Relaxed crystal structures

BaSrCu2S3 (I4mm), relaxed in r2SCAN:
{"group": "I4mm", "cell": {"a": 4.187, "c": 20.201}, "sites": [["Ba", "2a", 0, 0, 0], ["Sr", "2a", 0, 0, 0.3186], ["Cu", "4b", 0, 0.5, 0.1924], ["S", "2a", 0, 0, 0.154], ["S", "2a", 0, 0, 0.4603], ["S", "2a", 0, 0, 0.7863]]}

BaSrCu2S3 (R3m), relaxed in r2SCAN:
{"group": "R3m", "cell": {"a": 4.123, "c": 31.801}, "sites": [["Ba", "3a", 0, 0, 0.8229], ["Sr", "3a", 0, 0, 0.6086], ["Cu", "3a", 0, 0, 0.353], ["Cu", "3a", 0, 0, 0.0728], ["S", "3a", 0, 0, -0.0014], ["S", "3a", 0, 0, 0.4266], ["S", "3a", 0, 0, 0.2194]]}

BaSrCu2S3 (Pnma), relaxed in r2SCAN:
{"group": "Pnma", "cell": {"a": 10.969, "b": 4.044, "c": 14.094}, "sites": [["Ba", "4c", 0.7073, 0.25, 0.0051], ["Sr", "4c", 0.9398, 0.25, 0.2569], ["Cu", "4c", 0.6683, 0.75, 0.2562], ["Cu", "4c", 0.9703, 0.75, 0.947], ["S", "4c", 0.6936, 0.25, 0.3351], ["S", "4c", 0.5458, 0.75, 0.122], ["S", "4c", 0.9053, 0.75, 0.1003]]}

BaCu2S2 (P21/c), relaxed in r2SCAN:
{"group": "P2_1/c", "cell": {"a": 6.724, "b": 4.743, "c": 7.004, "beta": 90.32}, "sites": [["Ba", "2a", 0, 0, 0], ["Cu", "4e", 0.5742, 0.1773, 0.3405], ["S", "4e", 0.2738, 0.9695, 0.3646]]}

BaSrCu2S3 (P21/m), relaxed in r2SCAN:
{"group": "P2_1/m", "cell": {"a": 29.101, "b": 4.128, "c": 10.422, "beta": 96.28}, "sites": [["Ba", "2e", 0.2362, 0.25, 0.405], ["Ba", "2e", 0.2315, 0.75, 0.8994], ["Ba", "2e", 0.0735, 0.75, 0.6943], ["Ba", "2e", 0.0835, 0.25, 0.1979], ["Sr", "2e", 0.3533, 0.75, 0.7872], ["Sr", "2e", 0.3915, 0.25, 0.1377], ["Sr", "2e", 0.4351, 0.75, 0.4829], ["Sr", "2e", 0.4784, 0.25, 0.8274], ["Cu", "2e", 0.3169, 0.75, 0.4701], ["Cu", "2e", 0.2871, 0.25, 0.1439], ["Cu", "2e", 0.1762, 0.75, 0.1738], ["Cu", "2e", 0.1367, 0.25, 0.9199], ["Cu", "2e", 0.0191, 0.75, 0.3865], ["Cu", "2e", 0.1836, 0.75, 0.5995], ["Cu", "2e", 0.1293, 0.25, 0.4981], ["Cu", "2e", 0.0266, 0.75, 0.9648], ["S", "2e", 0.4363, 0.75, 0.9867], ["S", "2e", 0.477, 0.25, 0.3274], ["S", "2e", 0.2668, 0.75, 0.6158], ["S", "2e", 0.3126, 0.25, 0.9434], ["S", "2e", 0.3275, 0.75, 0.2667], ["S", "2e", 0.3942, 0.25, 0.6306], ["S", "2e", 0.2064, 0.25, 0.1148], ["S", "2e", 0.1096, 0.75, -0.0121], ["S", "2e", 0.1496, 0.75, 0.3819], ["S", "2e", 0.1631, 0.25, 0.7134], ["S", "2e", 0.0476, 0.25, 0.4694], ["S", "2e", 0.0057, 0.25, 0.8373]]}

BaSrCu2S3 (C2/m), relaxed in r2SCAN:
{"group": "C2/m", "cell": {"a": 14.434, "b": 4.035, "c": 10.954, "beta": 100.18}, "sites": [["Ba", "4i", 0.2452, 0, 0.7955], ["Sr", "2a", 0, 0, 0], ["Sr", "2c", 0, 0, 0.5], ["Cu", "4i", 0.4969, 0, 0.7732], ["Cu", "4i", 0.8014, 0, 0.5458], ["S", "4i", 0.9171, 0, 0.7286], ["S", "4i", 0.6278, 0, 0.9276], ["S", "4i", 0.6505, 0, 0.5734]]}

BaSrCu2S3 (Pmmm), relaxed in r2SCAN:
{"group": "Pmmm", "cell": {"a": 4.063, "b": 4.055, "c": 101.485}, "sites": [["Ba", "1a", 0, 0, 0], ["Ba", "2t", 0.5, 0.5, 0.0601], ["Ba", "2q", 0, 0, 0.1201], ["Ba", "2t", 0.5, 0.5, 0.1802], ["Ba", "2q", 0, 0, 0.2402], ["Ba", "2t", 0.5, 0.5, 0.3002], ["Sr", "2s", 0.5, 0, 0.3469], ["Sr", "2r", 0, 0.5, 0.3793], ["Sr", "2s", 0.5, 0, 0.4091], ["Sr", "2r", 0, 0.5, 0.4395], ["Sr", "2s", 0.5, 0, 0.4697], ["Sr", "1g", 0, 0.5, 0.5], ["Cu", "2r", 0, 0.5, 0.03], ["Cu", "2s", 0.5, 0, 0.03], ["Cu", "2r", 0, 0.5, 0.0901], ["Cu", "2s", 0.5, 0, 0.0901], ["Cu", "2r", 0, 0.5, 0.1501], ["Cu", "2s", 0.5, 0, 0.1501], ["Cu", "2r", 0, 0.5, 0.2102], ["Cu", "2s", 0.5, 0, 0.2102], ["Cu", "2r", 0, 0.5, 0.2702], ["Cu", "2s", 0.5, 0, 0.2702], ["Cu", "2r", 0, 0.5, 0.3279], ["S", "2t", 0.5, 0.5, 0.0172], ["S", "2q", 0, 0, 0.0429], ["S", "2q", 0, 0, 0.0772], ["S", "2t", 0.5, 0.5, 0.1029], ["S", "2t", 0.5, 0.5, 0.1373], ["S", "2q", 0, 0, 0.163], ["S", "2q", 0, 0, 0.1974], ["S", "2t", 0.5, 0.5, 0.223], ["S", "2t", 0.5, 0.5, 0.2574], ["S", "2q", 0, 0, 0.2831], ["S", "2q", 0, 0, 0.3181], ["S", "2r", 0, 0.5, 0.3501], ["S", "2s", 0.5, 0, 0.3785], ["S", "2r", 0, 0.5, 0.4093], ["S", "2s", 0.5, 0, 0.4394], ["S", "2r", 0, 0.5, 0.4697], ["S", "1d", 0.5, 0, 0.5]]}

BaSrCu2S3 (P21), relaxed in r2SCAN:
{"group": "P2_1", "cell": {"a": 8.921, "b": 4.165, "c": 42.028, "beta": 92.69}, "sites": [["Ba", "2a", 0.2833, 0.7404, 0.0452], ["Ba", "2a", 0.7907, 0.777, 0.0797], ["Ba", "2a", 0.2629, 0.2737, 0.1712], ["Ba", "2a", 0.774, 0.2393, 0.203], ["Ba", "2a", 0.3459, 0.75, 0.3012], ["Sr", "2a", 0.8239, 0.7707, 0.3211], ["Sr", "2a", 0.5945, 0.268, 0.393], ["Sr", "2a", 0.1063, 0.2689, 0.3936], ["Sr", "2a", 0.3669, 0.7682, 0.4639], ["Sr", "2a", 0.867, 0.7683, 0.464], ["Cu", "2a", 0.5715, 0.2428, 0.0282], ["Cu", "2a", 0.9189, 0.6728, 0.0069], ["Cu", "2a", 0.0877, 0.2737, 0.0967], ["Cu", "2a", 0.9712, 0.7728, 0.1529], ["Cu", "2a", 0.4428, 0.8479, 0.1186], ["Cu", "2a", 0.6102, 0.3501, 0.1315], ["Cu", "2a", 0.4783, 0.7394, 0.2235], ["Cu", "2a", 0.1314, 0.1513, 0.2472], ["Cu", "2a", 0.6156, 0.2506, 0.2726], ["Cu", "2a", 0.979, 0.6405, 0.2567], ["S", "2a", 0.6577, 0.74, 0.0101], ["S", "2a", 0.9985, 0.2741, 0.0429], ["S", "2a", 0.5064, 0.2417, 0.082], ["S", "2a", 0.1803, 0.7765, 0.115], ["S", "2a", 0.8739, 0.2771, 0.1346], ["S", "2a", 0.5438, 0.7387, 0.1685], ["S", "2a", 0.0585, 0.7732, 0.2076], ["S", "2a", 0.3875, 0.2357, 0.2413], ["S", "2a", 0.7188, 0.7441, 0.2559], ["S", "2a", 0.5904, 0.2609, 0.3258], ["S", "2a", 0.0567, 0.2898, 0.2982], ["S", "2a", 0.3443, 0.7678, 0.3918], ["S", "2a", 0.8589, 0.7682, 0.3924], ["S", "2a", 0.6174, 0.2681, 0.4644], ["S", "2a", 0.117, 0.2682, 0.4642]]}

BaSrCu2S3 (P21), relaxed in r2SCAN:
{"group": "P2_1", "cell": {"a": 9.144, "b": 4.152, "c": 8.654, "beta": 104.42}, "sites": [["Ba", "2a", 0.3456, 0.75, 0.267], ["Sr", "2a", 0.8357, 0.7763, 0.3386], ["Cu", "2a", 0.5884, 0.2589, 0.1031], ["Cu", "2a", 0.9298, 0.6243, 0.013], ["S", "2a", 0.6261, 0.2688, 0.3748], ["S", "2a", 0.043, 0.2946, 0.2351], ["S", "2a", 0.6769, 0.748, 0.0138]]}

BaSrCu2S3 (P212121), relaxed in r2SCAN:
{"group": "P2_12_12_1", "cell": {"a": 11.074, "b": 4.128, "c": 13.864}, "sites": [["Ba", "4a", 0.6999, 0.237, 0.2558], ["Sr", "4a", 0.9408, 0.2659, 0.5026], ["Cu", "4a", 0.6675, 0.7543, 0.5094], ["Cu", "4a", 0.9591, 0.6215, 0.2045], ["S", "4a", 0.6955, 0.2572, 0.5856], ["S", "4a", 0.5434, 0.7377, 0.3744], ["S", "4a", 0.8944, 0.7753, 0.3511]]}

BaSrCu2S3 (C2), relaxed in r2SCAN:
{"group": "C2", "cell": {"a": 14.093, "b": 4.124, "c": 11.077, "beta": 99.82}, "sites": [["Ba", "4c", 0.2452, 0.987, 0.7994], ["Sr", "2a", 0, -0.0146, 0], ["Sr", "2b", 0, 0.0425, 0.5], ["Cu", "4c", 0.4973, -0.0098, 0.7728], ["Cu", "4c", 0.7948, 0.8849, 0.553], ["S", "4c", 0.9176, -0.0147, 0.7292], ["S", "4c", 0.628, 0.9842, 0.9289], ["S", "4c", 0.6482, 0.042, 0.5828]]}

BaSrCu2S3 (P212121), relaxed in HSE06:
{"group": "P2_12_12_1", "cell": {"a": 11.088, "b": 4.145, "c": 13.889}, "sites": [["Ba", "4a", 0.6998, 0.2343, 0.2565], ["Sr", "4a", 0.9446, 0.2672, 0.5031], ["Cu", "4a", 0.6715, 0.7531, 0.5068], ["Cu", "4a", 0.9564, 0.6268, 0.2027], ["S", "4a", 0.6995, 0.2565, 0.5854], ["S", "4a", 0.5434, 0.736, 0.3728], ["S", "4a", 0.8951, 0.7766, 0.3521]]}

BaSrCu2S3 (P21), relaxed in HSE06:
{"group": "P2_1", "cell": {"a": 8.992, "b": 4.133, "c": 42.059, "beta": 92.64}, "sites": [["Ba", "2a", 0.2762, 0.7553, 0.0436], ["Ba", "2a", 0.7834, 0.7576, 0.0807], ["Ba", "2a", 0.2683, 0.2559, 0.1696], ["Ba", "2a", 0.7822, 0.2404, 0.2032], ["Ba", "2a", 0.3481, 0.7484, 0.2995], ["Sr", "2a", 0.823, 0.7648, 0.3212], ["Sr", "2a", 0.5935, 0.2632, 0.3931], ["Sr", "2a", 0.1078, 0.2641, 0.3944], ["Sr", "2a", 0.3672, 0.7635, 0.4642], ["Sr", "2a", 0.8672, 0.7635, 0.4639], ["Cu", "2a", 0.5687, 0.2547, 0.0289], ["Cu", "2a", 0.9187, 0.7518, 0.0106], ["Cu", "2a", 0.0846, 0.2562, 0.0955], ["Cu", "2a", 0.974, 0.7579, 0.1525], ["Cu", "2a", 0.4398, 0.7698, 0.1145], ["Cu", "2a", 0.6107, 0.2704, 0.1347], ["Cu", "2a", 0.4824, 0.7461, 0.2216], ["Cu", "2a", 0.1377, 0.1684, 0.245], ["Cu", "2a", 0.6204, 0.2479, 0.2723], ["Cu", "2a", 0.9811, 0.6556, 0.2575], ["S", "2a", 0.657, 0.7545, 0.0106], ["S", "2a", 0.9935, 0.2562, 0.0415], ["S", "2a", 0.5011, 0.254, 0.0829], ["S", "2a", 0.179, 0.7564, 0.1141], ["S", "2a", 0.8733, 0.2588, 0.1344], ["S", "2a", 0.5485, 0.7495, 0.1665], ["S", "2a", 0.0637, 0.7602, 0.2073], ["S", "2a", 0.3923, 0.2445, 0.2403], ["S", "2a", 0.723, 0.7449, 0.2555], ["S", "2a", 0.5895, 0.2576, 0.3258], ["S", "2a", 0.0607, 0.2823, 0.2975], ["S", "2a", 0.3449, 0.7633, 0.3927], ["S", "2a", 0.8604, 0.7635, 0.3922], ["S", "2a", 0.6178, 0.2634, 0.4643], ["S", "2a", 0.117, 0.2635, 0.4646]]}

BaSrCu2S3 (C2/c), relaxed in r2SCAN:
{"group": "C2/c", "cell": {"a": 12.405, "b": 14.794, "c": 7.314, "beta": 100.02}, "sites": [["Ba", "8f", 0.1815, 0.0812, 0.0074], ["Sr", "4e", 0, 0.4362, 0.25], ["Sr", "4e", 0, 0.7132, 0.25], ["Cu", "8f", 0.0948, 0.2115, 0.3538], ["Cu", "8f", 0.233, 0.3418, 0.4275], ["S", "8f", 0.0865, 0.117, 0.5753], ["S", "8f", 0.1411, 0.2923, 0.1336], ["S", "8f", 0.1458, 0.4268, 0.619]]}
